Relaxed surfaces of La2BiS (P63/mmc)

Miller indices refer to the conventional cell with roughly a = 4.3 Å, c = 15.0 Å. A slab's termination, or an adsorbate's site, needn't be the most stable one. Unless it was free, the lattice is the bulk crystal's, which may come from another functional.

A (10-10) slab (6 Bi, 12 La and 6 S atoms), relaxed in r2SCAN with the first 8 atoms held:
24
Lattice="4.4169 0 0 0 14.8219 0 0 0 28.3904" pbc="T T F"
Bi 2.208 3.705 12.92
La 2.208 9.033 12.92
La 2.208 13.2 12.92
S 0 0 14.195
S 0 7.411 14.195
La 2.208 1.622 15.47
La 2.208 5.789 15.47
Bi 2.208 11.116 15.47
Bi 2.208 11.116 7.827
La 0 9.136 9.154
La 0 13.097 9.154
S 2.208 7.434 10.393
S 2.208 14.799 10.393
Bi 0 11.116 11.68
La 0 1.488 11.801
La 0 5.923 11.801
La 0 8.899 16.589
La 0 13.334 16.589
Bi 0 3.705 16.711
S 2.208 0.023 17.997
S 2.208 7.388 17.997
La 0 1.725 19.236
La 0 5.686 19.236
Bi 2.208 3.705 20.563

A (10-11) slab (12 Bi, 24 La and 12 S atoms), relaxed in r2SCAN:
48
Lattice="8.8337 0 0 2.2084 15.3075 0 0 0 26.7513" pbc="T T F"
Bi 4.448 11.302 8.129
Bi 8.797 11.302 8.131
S 0.01 0.041 8.16
La 2.208 9.139 9.055
La 6.623 9.111 9.071
La 2.121 1.021 9.605
La 6.715 1.028 9.576
S 8.838 7.229 9.794
La 2.209 12.947 9.756
S 4.411 7.261 9.85
La 6.62 12.843 9.972
Bi 4.42 3.021 10.75
La 2.212 5.431 10.66
La 6.621 5.432 10.666
Bi 8.829 2.99 10.952
S 8.876 14.252 11.523
S 4.372 14.235 11.552
Bi 2.229 10.435 12.019
Bi 6.607 10.403 12.068
La 4.405 8.079 12.745
La 8.845 8.064 12.685
La 4.42 0.262 13.017
La 8.825 0.266 13.143
S 2.204 6.212 13.375
S 6.629 6.228 13.376
La 8.842 12.174 13.608
La 4.413 12.178 13.734
La 4.429 4.361 14.007
La 8.823 4.376 14.066
Bi 2.227 2.037 14.684
Bi 6.605 2.005 14.733
S 2.167 13.495 15.228
S 6.671 13.512 15.2
Bi 8.838 9.45 15.799
Bi 4.413 9.419 16.002
La 2.213 7.008 16.085
La 6.622 7.009 16.091
La 4.423 14.905 16.779
S 4.423 5.179 16.901
S 8.829 5.211 16.958
La 8.833 14.801 16.995
La 6.713 11.419 17.146
La 2.119 11.412 17.175
La 2.211 3.329 17.681
La 6.626 3.301 17.696
Bi 4.386 1.138 18.622
Bi 8.87 1.138 18.621
S 8.824 12.399 18.591

A (10-13) slab (16 Bi, 32 La and 16 S atoms), relaxed in r2SCAN with the first 20 atoms held:
64
Lattice="8.8337 0 0 2.2084 18.7449 0 0 0 27.7383" pbc="T T F"
La 4.417 9.88 11.822
La 8.834 9.88 11.822
S 4.417 7.037 12.846
S 8.834 7.037 12.846
La 4.417 4.193 13.869
La 8.834 4.193 13.869
Bi 2.208 10.747 14.106
Bi 6.625 10.747 14.106
La 4.417 17.301 14.342
La 8.834 17.301 14.342
La 4.417 13.175 14.373
La 8.834 13.175 14.373
S 2.208 15.238 14.358
S 6.625 15.238 14.358
Bi 4.417 0.984 14.61
Bi 8.834 0.984 14.61
La 2.208 7.538 14.846
La 6.625 7.538 14.846
S 2.208 4.695 15.87
S 6.625 4.695 15.87
Bi 2.218 15.463 8.012
Bi 6.616 15.467 8.016
La 8.835 8.801 8.146
S 4.42 1.166 8.394
S 8.832 1.167 8.406
La 2.245 3.27 8.425
La 6.59 3.267 8.426
Bi 8.834 5.686 8.367
La 4.412 17.755 8.449
Bi 4.417 5.644 8.494
La 8.838 17.738 8.458
La 2.097 12.384 8.913
La 6.736 12.385 8.914
S 2.156 9.484 9.824
S 6.678 9.483 9.824
La 2.219 6.563 10.793
La 6.615 6.563 10.793
Bi 4.417 13.061 11.039
Bi 8.834 13.135 11.137
S 4.419 17.606 11.336
S 8.832 17.589 11.345
La 4.419 0.861 11.392
La 8.832 0.863 11.379
La 2.229 15.569 11.385
La 6.605 15.568 11.382
Bi 2.201 3.325 11.585
Bi 6.633 3.326 11.586
La 2.126 1.883 16.916
La 6.707 1.887 16.915
La 2.211 14.961 17.193
La 6.624 14.952 17.18
Bi 8.833 8.455 17.328
La 2.216 10.847 17.268
La 6.619 10.852 17.266
S 4.414 12.885 17.346
Bi 4.418 8.371 17.356
S 8.837 12.881 17.354
La 4.415 5.183 17.602
La 8.834 5.28 17.611
Bi 4.356 17.292 17.854
Bi 8.896 17.291 17.851
S 8.835 2.727 18.613
S 4.417 2.447 18.694
La 6.627 18.556 19.493

A (10-12) slab (8 Bi, 16 La and 8 S atoms), relaxed in r2SCAN with the first 12 atoms held:
32
Lattice="4.4169 0 0 0 16.6798 0 0 0 29.8027" pbc="T T F"
La 2.208 12.315 12.741
La 0 15.782 13.096
Bi 2.208 9.293 14.052
La 0 6.857 14.229
S 2.208 4.831 14.618
S 0 13.171 14.618
La 0 2.805 15.007
Bi 2.208 0.369 15.185
La 0 10.56 16.14
La 2.208 14.027 16.495
Bi 0 7.539 17.451
La 2.208 5.103 17.628
S 0 16.361 8.186
La 2.208 0.64 9.659
La 0 13.999 9.657
Bi 0 10.945 10.478
La 2.208 8.6 10.96
S 0 6.597 11.256
S 2.208 14.911 11.27
Bi 0 2.219 11.587
La 2.208 4.618 11.79
S 0 3.091 18.021
S 2.208 11.406 18.045
La 2.208 1.104 18.334
Bi 0 15.337 18.528
La 2.208 8.685 19.484
La 0 12.401 19.914
La 0 3.453 20.895
Bi 2.208 5.777 20.904
S 2.208 1.314 21.311
La 0 15.902 21.701
Bi 2.208 13.546 22.008
